Relaxed crystal structures

Ba6Y2Ga4O15 (P2/c), relaxed in HSE06:
{"group": "P2/c", "cell": {"a": 7.955, "b": 5.968, "c": 18.468, "beta": 91.16}, "sites": [["Ba", "2e", 0, 0.2232, 0.25], ["Ba", "2f", 0.5, 0.1693, 0.25], ["Ba", "4g", 0.0275, 0.2519, 0.5908], ["Ba", "4g", 0.5012, 0.2551, 0.9207], ["Y", "4g", 0.2469, 0.248, 0.4102], ["Ga", "4g", 0.2297, 0.2752, 0.7668], ["Ga", "4g", 0.2451, 0.2444, 0.0576], ["O", "2e", 0, 0.7005, 0.25], ["O", "4g", 0.0487, 0.2669, 0.1093], ["O", "4g", 0.2332, 0.0185, 0.5039], ["O", "4g", 0.2309, 0.4784, 0.99], ["O", "4g", 0.2486, 0.0541, 0.838], ["O", "4g", 0.2752, 0.4522, 0.3082], ["O", "4g", 0.3135, 0.17, 0.6835], ["O", "4g", 0.4669, 0.2583, 0.0898]]}

Y3GaO6 (Cmc21), relaxed in HSEsol:
{"group": "Cmc2_1", "cell": {"a": 8.758, "b": 10.991, "c": 5.353}, "sites": [["Y", "4a", 0, 0.1024, 0], ["Y", "8b", 0.1932, 0.3947, 0.0466], ["Ga", "4a", 0, 0.3069, 0.579], ["O", "4a", 0, 0.2851, 0.2418], ["O", "4a", 0, 0.4605, 0.7232], ["O", "8b", 0.1577, 0.2361, 0.7573], ["O", "8b", 0.1604, 0.0164, 0.2741]]}

Y3Sc2Ga3O12 (Ia-3d), relaxed in HSE06:
{"group": "Ia-3d", "cell": {"a": 12.475}, "sites": [["Y", "24c", 0.125, 0, 0.25], ["Sc", "16a", 0, 0, 0], ["Ga", "24d", 0.375, 0, 0.25], ["O", "96h", 0.0279, 0.0582, 0.6547]]}

Y3In2Ga3O12 (Ia-3d), relaxed in HSE06:
{"group": "Ia-3d", "cell": {"a": 12.577}, "sites": [["Y", "24c", 0.125, 0, 0.25], ["In", "16a", 0, 0, 0], ["Ga", "24d", 0.375, 0, 0.25], ["O", "96h", 0.0278, 0.0601, 0.6574]]}

Ga2O3 (C2/m), relaxed in HSE06:
{"group": "C2/m", "cell": {"a": 12.278, "b": 3.042, "c": 5.808, "beta": 103.82}, "sites": [["Ga", "4i", 0.0901, 0, 0.7944], ["Ga", "4i", 0.3414, 0, 0.6854], ["O", "4i", 0.1628, 0, 0.1092], ["O", "4i", 0.4962, 0, 0.257], ["O", "4i", 0.8263, 0, 0.4354]]}
